Relaxed point defects in GeMg9In14S32 (R3m)

Each is one defect in a periodic cell, named by the atoms that it adds and removes. Nearby atoms may have rearranged, and its site needn't be the most stable one. Unless it was free, the lattice is the bulk crystal's, which may come from another functional.

One S vacancy (Ge3In42Mg27S95, charge +2), relaxed in r2SCAN:
167
Lattice="11.429 6.5986 0 11.429 -6.5986 0 3.8097 -2.1995 -24.7816" pbc="T T T"
Ge 11.712 -2.367 -24.629
Mg 7.613 -4.393 -24.13
Mg 11.42 2.199 -24.13
Mg 15.154 -4.349 -23.996
S 15.296 -6.771 -23.392
S 17.319 -3.259 -23.386
S 9.745 -3.159 -23.386
S 20.773 -3.189 -23.365
S 11.417 -0.265 -23.387
S 19.033 -0.227 -23.36
S 13.521 3.427 -23.358
S 16.955 3.399 -23.367
S 13.197 -3.22 -23.17
S 7.589 0.016 -23.203
S 11.439 -6.562 -23.116
S 15.211 -0.026 -23.119
In 13.344 -7.694 -21.709
In 19.053 -4.424 -21.736
In 5.738 -1.094 -21.737
In 9.521 -1.098 -21.73
In 17.143 -1.111 -21.711
In 20.951 -1.136 -21.734
In 15.265 2.217 -21.736
In 11.358 -4.425 -21.597
In 13.321 -1.025 -21.597
S 17.229 -5.549 -20.265
S 3.823 -2.183 -20.34
S 11.415 -2.191 -20.292
S 19.038 -2.223 -20.339
S 7.634 -2.105 -20.293
S 22.858 -2.098 -20.267
S 9.448 1.039 -20.293
S 17.055 1.049 -20.27
S 13.246 -5.555 -20.244
S 15.243 -2.095 -20.243
S 20.996 1.011 -20.24
S 13.429 1.107 -20.24
Mg 15.246 -4.405 -19.331
Mg 11.409 2.211 -19.338
Mg 19.028 2.208 -19.339
In 7.614 0.002 -18.595
In 15.268 0.014 -18.564
In 22.86 -0.032 -18.561
Mg 3.817 -2.195 -17.815
Mg 11.427 -2.198 -17.764
Mg 19.047 -2.204 -17.815
S 11.427 -4.536 -17.05
S 19.05 -4.528 -17.054
S 13.452 -1.031 -17.051
S 5.829 -1.037 -17.047
S 9.405 -1.034 -17.047
S 17.049 -1.034 -17.034
S 21.057 -1.046 -17.036
S 24.663 -1.048 -17.037
S 15.249 2.082 -17.04
S 7.622 -4.398 -16.93
S 15.237 -4.398 -16.921
S 11.429 2.198 -16.928
In 9.52 -5.496 -15.468
In 13.338 -5.5 -15.469
In 17.138 -5.494 -15.47
In 7.621 -2.209 -15.47
In 15.241 -2.203 -15.468
In 22.861 -2.21 -15.464
In 9.527 1.102 -15.474
In 13.334 1.1 -15.473
In 17.157 1.107 -15.462
S 7.617 -0.003 -14.089
S 15.246 0 -14.086
S 22.858 -0.002 -14.085
S 15.237 -6.479 -13.993
S 5.816 -3.352 -13.993
S 9.435 -3.352 -13.999
S 13.434 -3.358 -13.997
S 17.04 -3.355 -13.993
S 21.056 -3.364 -13.995
S 11.429 0.111 -14.002
S 19.054 0.116 -13.992
S 13.234 3.232 -13.997
Mg 3.807 -2.199 -13.141
Mg 11.434 -2.199 -13.12
Mg 19.05 -2.202 -13.14
In 7.631 -4.388 -12.345
In 15.235 -4.394 -12.333
In 11.427 2.184 -12.341
Mg 11.433 -6.6 -11.584
Mg 7.615 0.002 -11.587
Mg 15.246 -0.001 -11.583
S 9.429 -5.429 -10.792
S 13.435 -5.433 -10.776
S 7.629 -2.315 -10.779
S 15.233 -2.318 -10.776
S 9.628 1.149 -10.78
S 13.231 1.148 -10.791
S 5.609 1.161 -10.778
S 17.259 1.164 -10.795
S 11.432 4.272 -10.799
S 3.817 -2.193 -10.703
S 11.432 -2.199 -10.678
S 19.047 -2.207 -10.702
In 19.057 -0.017 -9.267
In 9.513 3.301 -9.255
In 13.353 3.303 -9.27
In 5.707 -3.291 -9.25
In 9.545 -3.288 -9.231
In 13.32 -3.292 -9.221
In 17.153 -3.292 -9.241
In 3.809 -0.014 -9.243
In 11.432 -0.021 -9.231
S 7.629 -4.404 -7.864
S 11.439 2.193 -7.867
S 15.239 -4.401 -7.839
S 20.842 -1.168 -7.762
S 15.24 2.329 -7.76
S 11.426 -4.254 -7.704
S 5.594 -1.176 -7.724
S 9.65 -1.172 -7.69
S 13.207 -1.169 -7.705
S 17.272 -1.168 -7.743
S 7.624 2.342 -7.725
S 13.456 5.422 -7.745
Mg 7.615 0.002 -7.154
Mg 11.436 -6.603 -7.135
Mg 15.246 -0.005 -7.133
Mg 19.06 -2.177 -6.272
Mg 15.222 4.377 -6.271
Mg 11.441 -2.207 -6.196
Mg 7.696 -4.438 -5.459
Mg 11.501 2.15 -5.464
Mg 15.239 -4.404 -5.42
S 9.542 3.381 -4.651
S 11.459 -6.615 -4.55
S 17.249 -3.271 -4.567
S 3.835 -0.112 -4.563
S 19.094 -0.126 -4.591
S 17.078 3.24 -4.647
S 13.462 3.323 -4.593
S 13.259 -3.258 -4.535
S 9.617 -3.248 -4.497
S 11.43 -0.11 -4.499
S 7.6 0.009 -4.456
S 15.267 -0.024 -4.547
In 5.71 -1.276 -3.36
In 7.766 2.289 -3.369
In 11.448 -4.441 -3.187
In 13.377 -1.098 -3.187
In 17.197 -1.102 -3.221
In 20.973 -1.099 -3.19
In 15.242 2.176 -3.191
In 13.354 5.45 -3.221
In 9.563 -1.124 -3.137
S 19.057 -2.292 -1.746
S 3.888 -2.168 -1.746
S 11.574 -2.288 -1.582
S 13.094 -5.662 -1.468
S 15.257 -1.913 -1.466
S 13.518 1.023 -1.489
S 16.97 0.987 -1.51
S 21.109 0.974 -1.49
S 11.432 4.601 -1.508
S 7.61 -1.905 -1.442
S 9.261 0.952 -1.444
Mg 11.427 2.207 -0.756
Mg 19.036 2.19 -0.752
Mg 13.845 -3.597 -0.325
Ge 15.245 0.03 -0.113
Ge 22.833 -0.024 -0.115

One S vacancy (Ge3In42Mg27S95, charge +1, atomic moments summing to 0.6 μB), relaxed in r2SCAN:
167
Lattice="11.429 6.5986 0 11.429 -6.5986 0 3.8097 -2.1995 -24.7816" pbc="T T T"
Ge 11.57 -2.281 -24.74
Mg 11.41 2.222 -24.098
Mg 19.019 2.204 -24.097
Mg 15.088 -4.312 -23.989
S 15.281 -6.745 -23.39
S 17.288 -3.259 -23.386
S 5.509 -3.18 -23.358
S 20.748 -3.18 -23.357
S 19.016 -0.229 -23.36
S 13.514 3.443 -23.357
S 9.629 -3.208 -23.289
S 11.404 -0.136 -23.287
S 13.11 -3.169 -23.247
S 7.559 0.036 -23.198
S 11.421 -6.571 -23.133
S 15.212 -0.005 -23.131
In 13.327 -7.679 -21.723
In 19.03 -4.417 -21.73
In 5.724 -1.075 -21.732
In 9.513 -1.091 -21.744
In 17.125 -1.104 -21.725
In 20.934 -1.119 -21.739
In 15.245 2.227 -21.738
In 11.328 -4.397 -21.649
In 13.282 -1.016 -21.647
S 13.222 -5.537 -20.264
S 3.807 -2.167 -20.337
S 11.402 -2.185 -20.284
S 19.021 -2.212 -20.337
S 7.613 -2.077 -20.266
S 15.216 -2.079 -20.259
S 22.845 -2.1 -20.273
S 9.415 1.045 -20.269
S 17.05 1.06 -20.274
S 17.209 -5.537 -20.246
S 20.998 1.011 -20.227
S 13.436 1.103 -20.226
Mg 7.598 -4.377 -19.355
Mg 15.218 -4.387 -19.351
Mg 11.401 2.205 -19.357
In 7.605 0.007 -18.592
In 15.258 0.016 -18.581
In 22.854 -0.021 -18.585
Mg 3.808 -2.191 -17.823
Mg 11.425 -2.195 -17.778
Mg 19.044 -2.201 -17.823
S 11.429 -4.533 -17.044
S 19.046 -4.522 -17.041
S 5.819 -1.035 -17.038
S 9.407 -1.03 -17.039
S 13.45 -1.031 -17.041
S 17.041 -1.035 -17.039
S 21.06 -1.047 -17.037
S 24.654 -1.04 -17.04
S 15.249 2.085 -17.038
S 7.622 -4.394 -16.933
S 15.236 -4.394 -16.93
S 11.428 2.199 -16.935
In 9.522 -5.496 -15.477
In 13.341 -5.494 -15.475
In 17.137 -5.494 -15.474
In 7.62 -2.201 -15.476
In 15.239 -2.205 -15.474
In 22.86 -2.212 -15.473
In 9.528 1.101 -15.479
In 13.333 1.104 -15.479
In 17.156 1.104 -15.473
S 11.433 -6.602 -14.088
S 7.617 0.002 -14.082
S 15.243 -0.001 -14.087
S 15.238 -6.48 -13.993
S 5.825 -3.358 -13.993
S 9.427 -3.355 -13.999
S 13.433 -3.356 -13.993
S 17.042 -3.357 -13.994
S 21.056 -3.365 -13.994
S 11.43 0.111 -14.002
S 19.053 0.119 -13.995
S 13.237 3.238 -13.999
Mg 3.814 -2.201 -13.142
Mg 11.429 -2.199 -13.125
Mg 19.051 -2.201 -13.141
In 7.631 -4.394 -12.34
In 15.237 -4.396 -12.336
In 11.43 2.186 -12.346
Mg 11.439 -6.602 -11.585
Mg 7.618 0.002 -11.581
Mg 15.246 -0.005 -11.584
S 9.434 -5.434 -10.793
S 13.442 -5.436 -10.772
S 7.632 -2.317 -10.779
S 15.24 -2.324 -10.773
S 13.232 1.15 -10.795
S 5.609 1.161 -10.777
S 9.634 1.15 -10.78
S 17.258 1.157 -10.79
S 11.436 4.269 -10.796
S 3.821 -2.195 -10.704
S 11.435 -2.204 -10.685
S 19.05 -2.21 -10.704
In 19.061 -0.022 -9.261
In 13.359 3.301 -9.264
In 5.71 -3.295 -9.245
In 9.549 -3.292 -9.231
In 13.325 -3.296 -9.217
In 17.161 -3.296 -9.231
In 3.816 -0.018 -9.232
In 11.437 -0.026 -9.23
In 9.514 3.3 -9.247
S 7.635 -4.409 -7.86
S 11.443 2.188 -7.863
S 15.248 -4.406 -7.827
S 20.848 -1.166 -7.763
S 15.242 2.322 -7.764
S 11.433 -4.264 -7.714
S 5.602 -1.181 -7.726
S 9.657 -1.178 -7.699
S 13.219 -1.173 -7.713
S 17.279 -1.173 -7.735
S 7.631 2.333 -7.726
S 13.465 5.417 -7.736
Mg 11.444 -6.608 -7.112
Mg 7.624 -0.006 -7.118
Mg 15.254 -0.01 -7.111
Mg 19.07 -2.188 -6.254
Mg 15.236 4.37 -6.253
Mg 11.458 -2.219 -6.195
Mg 7.711 -4.442 -5.443
Mg 15.283 -4.429 -5.391
Mg 11.507 2.135 -5.447
S 17.071 3.219 -4.675
S 9.553 3.396 -4.676
S 19.105 -0.131 -4.586
S 13.469 3.311 -4.589
S 11.489 -6.623 -4.543
S 9.652 -3.253 -4.523
S 13.287 -3.276 -4.541
S 17.297 -3.301 -4.535
S 3.885 -0.138 -4.534
S 11.453 -0.142 -4.526
S 7.613 -0.002 -4.477
S 15.285 -0.042 -4.541
In 5.77 -1.337 -3.322
In 7.846 2.262 -3.326
In 11.465 -4.444 -3.185
In 13.389 -1.116 -3.184
In 17.216 -1.125 -3.201
In 20.992 -1.101 -3.182
In 15.251 2.163 -3.184
In 13.388 5.442 -3.202
In 9.566 -1.127 -3.142
S 19.084 -2.279 -1.727
S 3.891 -2.199 -1.725
S 11.598 -2.303 -1.574
S 13.111 -5.658 -1.46
S 7.634 -2.019 -1.534
S 15.261 -1.933 -1.456
S 9.377 0.989 -1.535
S 13.526 1.005 -1.496
S 16.972 0.969 -1.51
S 21.129 0.973 -1.495
S 11.453 4.607 -1.506
Mg 11.446 2.212 -0.778
Mg 19.042 2.175 -0.78
Mg 13.79 -3.568 -0.311
Ge 15.244 0.016 -0.109
Ge 22.844 -0.018 -0.109

One Mg vacancy (Ge3In42Mg26S96, charge -2), loosely relaxed in r2SCAN:
167
Lattice="11.429 6.5986 0 11.429 -6.5986 0 3.8097 -2.1995 -24.7816" pbc="T T T"
Mg 7.641 -4.409 -24.096
Mg 15.218 -4.409 -24.098
Mg 11.429 2.226 -24.097
S 15.264 -6.806 -23.356
S 9.693 -3.171 -23.354
S 13.166 -3.171 -23.353
S 20.759 -3.215 -23.355
S 19.022 -0.208 -23.356
S 13.526 3.385 -23.354
S 5.542 -3.197 -23.342
S 17.317 -3.197 -23.343
S 11.429 -0.198 -23.344
S 11.43 -6.598 -23.184
S 7.62 0.002 -23.113
S 15.239 0.002 -23.112
In 13.288 -7.67 -21.822
In 11.429 -4.452 -21.823
In 20.999 -1.073 -21.823
In 19.068 -4.37 -21.747
In 5.682 -1.094 -21.749
In 9.537 -1.128 -21.748
In 13.321 -1.127 -21.747
In 17.176 -1.095 -21.748
In 15.219 2.227 -21.749
S 9.607 -5.548 -20.25
S 13.251 -5.545 -20.253
S 17.245 -5.535 -20.251
S 3.777 -2.18 -20.328
S 11.43 -2.237 -20.328
S 19.081 -2.179 -20.326
S 7.601 -2.093 -20.252
S 22.857 -2.102 -20.253
S 9.44 1.033 -20.251
S 13.416 1.032 -20.251
S 17.042 1.064 -20.253
S 15.255 -2.091 -20.249
Mg 7.622 -4.4 -19.383
Mg 15.236 -4.4 -19.382
Mg 11.428 2.204 -19.383
In 11.43 -6.598 -18.651
In 7.618 0 -18.63
In 15.238 0.003 -18.629
Mg 3.805 -2.195 -17.851
Mg 11.429 -2.205 -17.852
Mg 19.054 -2.195 -17.851
S 13.225 -7.634 -17.038
S 11.429 -4.527 -17.042
S 19.052 -4.523 -17.041
S 5.821 -1.034 -17.038
S 9.417 -1.038 -17.04
S 13.443 -1.039 -17.039
S 17.038 -1.035 -17.039
S 21.064 -1.033 -17.04
S 15.236 2.076 -17.04
S 7.62 -4.399 -16.939
S 15.241 -4.398 -16.938
S 11.43 2.199 -16.938
In 9.526 -5.499 -15.493
In 13.334 -5.5 -15.493
In 17.141 -5.494 -15.49
In 7.619 -2.205 -15.492
In 15.241 -2.206 -15.492
In 22.859 -2.198 -15.493
In 9.531 1.101 -15.492
In 13.329 1.1 -15.49
In 17.148 1.104 -15.492
S 11.431 -6.6 -14.072
S 7.62 -0.001 -14.082
S 15.239 -0.002 -14.082
S 15.237 -6.478 -13.997
S 5.812 -3.356 -14.002
S 9.423 -3.358 -14.001
S 13.438 -3.362 -13.998
S 17.044 -3.357 -13.997
S 21.059 -3.359 -13.998
S 11.429 0.116 -13.995
S 19.049 0.117 -14
S 13.228 3.24 -13.998
Mg 3.806 -2.198 -13.132
Mg 11.431 -2.203 -13.131
Mg 19.052 -2.2 -13.13
In 7.618 -4.399 -12.342
In 15.239 -4.398 -12.333
In 11.428 2.199 -12.332
Mg 11.429 -6.598 -11.567
Mg 7.618 -0.001 -11.572
Mg 15.239 0.001 -11.572
S 9.414 -5.435 -10.785
S 13.443 -5.439 -10.777
S 7.619 -2.326 -10.786
S 15.237 -2.322 -10.78
S 5.609 1.164 -10.778
S 9.628 1.162 -10.779
S 13.226 1.16 -10.778
S 17.251 1.163 -10.784
S 11.432 4.275 -10.779
S 11.428 -2.198 -10.699
S 19.048 -2.201 -10.697
S 15.235 4.4 -10.7
In 5.698 -3.29 -9.211
In 9.537 -3.292 -9.212
In 13.314 -3.291 -9.207
In 17.159 -3.288 -9.208
In 3.811 -0.023 -9.207
In 11.425 -0.02 -9.209
In 19.048 -0.017 -9.211
In 9.508 3.31 -9.206
In 13.352 3.307 -9.207
S 15.236 -4.401 -7.832
S 11.428 2.199 -7.83
S 19.045 2.199 -7.83
S 11.424 -4.268 -7.731
S 5.604 -1.17 -7.732
S 9.634 -1.17 -7.734
S 13.204 -1.174 -7.72
S 17.258 -1.162 -7.733
S 20.837 -1.163 -7.732
S 7.618 2.348 -7.719
S 15.242 2.33 -7.732
S 13.46 5.424 -7.719
Mg 11.435 -6.603 -7.039
Mg 7.619 0.009 -7.039
Mg 15.23 -0.005 -7.04
Mg 3.83 -2.212 -6.163
Mg 11.406 -2.211 -6.161
Mg 19.047 -2.175 -6.16
Mg 15.238 -4.401 -5.362
Mg 11.43 2.201 -5.361
Mg 7.618 -4.398 -5.348
S 13.218 -3.275 -4.571
S 5.626 -3.248 -4.558
S 9.61 -3.249 -4.558
S 17.22 -3.211 -4.57
S 3.848 -0.114 -4.571
S 11.391 -0.112 -4.572
S 19.048 -0.1 -4.557
S 13.45 3.324 -4.57
S 9.446 3.389 -4.571
S 11.454 -6.612 -4.533
S 7.621 0.028 -4.532
S 15.217 -0.014 -4.533
In 1.942 -1.12 -3.189
In 13.298 -1.12 -3.19
In 7.619 2.243 -3.189
In 11.4 -4.418 -3.118
In 5.748 -1.116 -3.115
In 9.494 -1.115 -3.117
In 17.141 -1.066 -3.116
In 20.956 -1.064 -3.116
In 15.267 2.18 -3.115
S 3.813 -2.201 -1.7
S 11.428 -2.202 -1.702
S 19.049 -2.196 -1.701
S 13.213 -5.634 -1.495
S 15.182 -2.027 -1.493
S 13.453 0.966 -1.494
S 5.891 1.06 -1.494
S 9.348 1.061 -1.496
S 11.484 4.574 -1.492
S 9.799 -5.656 -1.44
S 7.621 -1.881 -1.437
S 16.867 0.941 -1.442
Mg 15.239 -4.399 -0.758
Mg 11.429 2.201 -0.757
Ge 0.033 -0.018 -0.16
Ge 7.62 0.042 -0.159
Ge 15.203 -0.019 -0.161

One Ge vacancy (Ge2In42Mg27S96, charge -4), relaxed in r2SCAN:
167
Lattice="11.429 6.5986 0 11.429 -6.5986 0 3.8097 -2.1995 -24.7816" pbc="T T T"
Mg 7.636 -4.405 -24.054
Mg 15.239 -4.386 -24.054
Mg 11.418 2.196 -24.056
S 9.727 -3.19 -23.345
S 13.145 -3.18 -23.343
S 17.334 -3.179 -23.343
S 20.755 -3.19 -23.343
S 11.424 -0.223 -23.346
S 19.054 -0.224 -23.346
S 11.39 -6.574 -23.159
S 15.237 -6.592 -23.164
S 5.723 -3.3 -23.171
S 7.661 0.025 -23.16
S 15.239 -0.041 -23.162
S 13.327 3.301 -23.169
In 13.39 -7.73 -21.886
In 5.658 -1.131 -21.893
In 15.24 2.268 -21.9
In 11.443 -4.402 -21.757
In 19.038 -4.399 -21.755
In 9.517 -1.106 -21.758
In 13.332 -1.085 -21.755
In 17.144 -1.087 -21.758
In 20.962 -1.106 -21.757
S 9.584 -5.533 -20.259
S 3.811 -2.2 -20.307
S 11.432 -2.198 -20.314
S 19.048 -2.197 -20.313
S 15.237 -2.127 -20.26
S 9.463 1.067 -20.261
S 13.204 -5.563 -20.232
S 17.275 -5.563 -20.232
S 7.628 -2.053 -20.233
S 22.847 -2.053 -20.231
S 13.455 1.021 -20.233
S 17.022 1.022 -20.237
Mg 7.576 -4.373 -19.437
Mg 15.239 -4.447 -19.438
Mg 11.471 2.225 -19.436
In 11.421 -6.593 -18.658
In 7.626 0.003 -18.659
In 15.24 -0.001 -18.661
Mg 3.811 -2.199 -17.88
Mg 11.431 -2.197 -17.854
Mg 19.048 -2.199 -17.853
S 13.228 -7.635 -17.029
S 11.417 -4.522 -17.032
S 19.059 -4.523 -17.031
S 7.616 -4.396 -16.956
S 15.241 -4.404 -16.957
S 5.824 -1.036 -17.026
S 9.425 -1.029 -17.03
S 13.448 -1.044 -17.031
S 17.033 -1.045 -17.032
S 21.054 -1.027 -17.031
S 15.24 2.075 -17.027
S 11.435 2.203 -16.956
In 9.517 -5.494 -15.5
In 13.338 -5.503 -15.509
In 17.142 -5.501 -15.504
In 7.617 -2.201 -15.506
In 15.241 -2.209 -15.506
In 22.864 -2.2 -15.509
In 9.535 1.102 -15.504
In 13.336 1.102 -15.504
In 17.145 1.103 -15.506
S 11.43 -6.599 -14.077
S 7.621 -0.001 -14.076
S 15.24 -0.003 -14.076
S 15.238 -6.481 -13.998
S 5.821 -3.361 -13.996
S 9.416 -3.357 -13.999
S 13.438 -3.365 -14.004
S 17.042 -3.363 -14
S 21.063 -3.358 -14.003
S 11.434 0.122 -13.997
S 19.044 0.122 -13.997
S 13.232 3.24 -13.998
Mg 3.811 -2.201 -13.133
Mg 11.43 -2.201 -13.138
Mg 19.051 -2.201 -13.137
In 7.619 -4.4 -12.335
In 15.237 -4.402 -12.341
In 11.431 2.203 -12.338
Mg 11.43 -6.598 -11.574
Mg 7.62 0 -11.572
Mg 15.239 0 -11.572
S 9.417 -5.436 -10.79
S 13.442 -5.437 -10.789
S 7.624 -2.324 -10.785
S 15.237 -2.327 -10.789
S 5.605 1.16 -10.787
S 9.632 1.164 -10.787
S 13.228 1.165 -10.785
S 17.253 1.158 -10.783
S 11.43 4.275 -10.789
S 3.811 -2.201 -10.702
S 11.428 -2.195 -10.707
S 19.045 -2.2 -10.706
In 5.706 -3.295 -9.203
In 9.541 -3.294 -9.202
In 13.316 -3.293 -9.202
In 17.153 -3.294 -9.207
In 3.807 -0.018 -9.202
In 11.43 -0.012 -9.206
In 19.052 -0.018 -9.201
In 9.51 3.309 -9.202
In 13.346 3.31 -9.201
S 7.625 -4.403 -7.822
S 15.231 -4.402 -7.825
S 20.841 -1.166 -7.75
S 11.427 2.204 -7.824
S 11.429 -4.269 -7.749
S 2.018 -1.165 -7.749
S 5.605 -1.173 -7.742
S 9.642 -1.161 -7.743
S 13.218 -1.161 -7.743
S 17.253 -1.172 -7.745
S 7.613 2.33 -7.743
S 15.246 2.332 -7.741
Mg 11.43 -6.599 -6.98
Mg 7.62 -0.001 -7.015
Mg 15.239 0 -7.015
Mg 3.814 -2.2 -6.153
Mg 11.43 -2.197 -6.154
Mg 19.044 -2.201 -6.156
Mg 7.677 -4.431 -5.309
Mg 15.184 -4.43 -5.312
Mg 11.43 2.265 -5.311
S 5.661 -3.265 -4.577
S 17.201 -3.266 -4.579
S 9.666 -3.23 -4.599
S 13.194 -3.232 -4.598
S 3.801 -0.154 -4.601
S 19.059 -0.157 -4.602
S 11.433 -0.065 -4.58
S 9.395 3.389 -4.6
S 13.464 3.388 -4.599
S 11.435 -6.596 -4.532
S 7.623 -0.001 -4.522
S 15.239 0.002 -4.523
In 5.68 -1.101 -3.168
In 9.549 -1.132 -3.169
In 13.316 -1.13 -3.171
In 17.182 -1.1 -3.169
In 7.638 2.232 -3.171
In 15.222 2.234 -3.168
In 11.43 -4.462 -2.986
In 1.855 -1.067 -2.993
In 21.01 -1.066 -2.993
S 3.865 -2.23 -1.68
S 18.999 -2.229 -1.683
S 11.433 -2.142 -1.681
S 13.307 -5.516 -1.609
S 20.983 1.081 -1.607
S 11.431 4.438 -1.609
S 7.621 -1.96 -1.487
S 15.242 -1.96 -1.486
S 5.926 0.983 -1.489
S 9.323 0.977 -1.49
S 13.54 0.979 -1.488
S 16.935 0.984 -1.489
Mg 7.621 -4.4 -0.851
Mg 15.241 -4.399 -0.854
Mg 11.431 2.203 -0.853
Ge 7.624 0.003 -0.099
Ge 15.238 0 -0.098

One Ge vacancy (Ge2In42Mg27S96, charge -3, atomic moments summing to 0.6 μB), relaxed in r2SCAN:
167
Lattice="11.429 6.5986 0 11.429 -6.5986 0 3.8097 -2.1995 -24.7816" pbc="T T T"
Mg 7.638 -4.405 -24.055
Mg 15.239 -4.377 -24.053
Mg 11.413 2.193 -24.055
S 9.725 -3.188 -23.345
S 13.141 -3.178 -23.344
S 17.337 -3.177 -23.345
S 20.754 -3.188 -23.344
S 11.422 -0.224 -23.347
S 19.054 -0.224 -23.347
S 11.394 -6.575 -23.152
S 15.238 -6.607 -23.207
S 5.702 -3.279 -23.221
S 7.655 0.024 -23.154
S 15.239 -0.037 -23.16
S 13.35 3.321 -23.224
In 13.392 -7.723 -21.875
In 5.656 -1.125 -21.88
In 15.24 2.268 -21.895
In 11.44 -4.397 -21.745
In 19.038 -4.396 -21.744
In 9.517 -1.106 -21.747
In 13.33 -1.086 -21.747
In 17.146 -1.086 -21.749
In 20.958 -1.106 -21.747
S 9.588 -5.536 -20.26
S 11.432 -2.196 -20.312
S 19.046 -2.196 -20.312
S 15.237 -2.119 -20.263
S 13.452 1.037 -20.252
S 17.026 1.038 -20.255
S 9.458 1.064 -20.262
S 15.239 4.395 -20.318
S 13.213 -5.562 -20.244
S 17.266 -5.563 -20.243
S 7.618 -2.061 -20.248
S 22.857 -2.062 -20.248
Mg 7.582 -4.376 -19.422
Mg 15.239 -4.437 -19.424
Mg 11.464 2.222 -19.423
In 11.427 -6.597 -18.653
In 7.62 -0.002 -18.653
In 15.241 0.01 -18.659
Mg 3.81 -2.198 -17.878
Mg 11.431 -2.199 -17.845
Mg 19.05 -2.199 -17.844
S 13.228 -7.636 -17.033
S 11.422 -4.526 -17.036
S 19.056 -4.527 -17.038
S 7.617 -4.395 -16.951
S 15.242 -4.403 -16.953
S 5.823 -1.039 -17.031
S 9.421 -1.032 -17.036
S 13.449 -1.038 -17.041
S 17.033 -1.039 -17.04
S 21.06 -1.029 -17.035
S 15.24 2.077 -17.033
S 11.435 2.201 -16.951
In 9.518 -5.495 -15.496
In 13.34 -5.503 -15.503
In 17.144 -5.503 -15.5
In 7.617 -2.202 -15.501
In 15.242 -2.206 -15.507
In 22.866 -2.202 -15.502
In 9.532 1.101 -15.502
In 13.338 1.102 -15.5
In 17.145 1.103 -15.502
S 11.43 -6.6 -14.077
S 7.622 -0.002 -14.075
S 15.242 -0.003 -14.077
S 15.24 -6.48 -13.993
S 5.82 -3.361 -13.993
S 9.418 -3.356 -13.997
S 13.439 -3.364 -14.003
S 17.042 -3.363 -14.001
S 21.063 -3.359 -14
S 11.434 0.121 -13.998
S 19.044 0.12 -13.996
S 13.232 3.238 -13.994
Mg 3.811 -2.2 -13.131
Mg 11.432 -2.201 -13.137
Mg 19.05 -2.202 -13.137
In 7.619 -4.399 -12.336
In 15.238 -4.399 -12.34
In 11.43 2.199 -12.338
Mg 11.429 -6.599 -11.575
Mg 7.62 0 -11.574
Mg 15.24 0 -11.575
S 9.418 -5.436 -10.785
S 13.441 -5.437 -10.786
S 7.623 -2.324 -10.78
S 15.239 -2.324 -10.782
S 5.608 1.161 -10.783
S 9.632 1.162 -10.78
S 13.229 1.162 -10.78
S 17.252 1.16 -10.778
S 11.429 4.275 -10.786
S 3.811 -2.2 -10.695
S 11.428 -2.197 -10.7
S 19.046 -2.2 -10.701
In 5.704 -3.294 -9.205
In 9.541 -3.295 -9.206
In 13.317 -3.296 -9.207
In 17.156 -3.294 -9.211
In 3.807 -0.015 -9.208
In 11.431 -0.015 -9.208
In 19.054 -0.017 -9.206
In 9.511 3.31 -9.206
In 13.345 3.309 -9.206
S 15.233 -4.401 -7.824
S 11.427 2.202 -7.824
S 19.053 2.195 -7.822
S 11.43 -4.268 -7.738
S 2.019 -1.166 -7.741
S 5.598 -1.17 -7.733
S 9.644 -1.168 -7.732
S 13.217 -1.168 -7.733
S 17.26 -1.171 -7.735
S 20.841 -1.166 -7.74
S 7.617 2.334 -7.734
S 15.241 2.336 -7.733
Mg 11.43 -6.599 -6.991
Mg 7.62 -0.001 -7.031
Mg 15.24 0 -7.031
Mg 3.808 -2.197 -6.161
Mg 11.43 -2.205 -6.16
Mg 19.05 -2.198 -6.162
Mg 15.204 -4.422 -5.336
Mg 11.43 2.242 -5.335
Mg 19.087 2.175 -5.332
S 5.651 -3.26 -4.574
S 17.211 -3.26 -4.575
S 9.65 -3.238 -4.582
S 13.212 -3.239 -4.582
S 3.8 -0.139 -4.581
S 11.431 -0.079 -4.576
S 19.061 -0.142 -4.583
S 9.407 3.374 -4.59
S 13.453 3.373 -4.589
S 11.433 -6.597 -4.518
S 7.622 -0.002 -4.526
S 15.24 0 -4.526
In 5.691 -1.104 -3.166
In 9.543 -1.12 -3.164
In 13.32 -1.119 -3.167
In 17.171 -1.103 -3.166
In 7.63 2.222 -3.169
In 15.232 2.224 -3.166
In 11.431 -4.434 -3.031
In 20.991 -1.092 -3.031
In 13.3 5.507 -3.033
S 3.857 -2.226 -1.685
S 11.432 -2.151 -1.685
S 19.006 -2.227 -1.686
S 13.297 -5.524 -1.616
S 20.988 1.077 -1.621
S 11.43 4.444 -1.613
S 7.62 -1.962 -1.484
S 15.242 -1.961 -1.485
S 5.923 0.982 -1.488
S 9.32 0.978 -1.487
S 13.541 0.979 -1.487
S 16.938 0.982 -1.486
Mg 7.607 -4.391 -0.824
Mg 15.255 -4.391 -0.826
Mg 11.43 2.185 -0.834
Ge 7.622 0.002 -0.086
Ge 15.239 0 -0.085
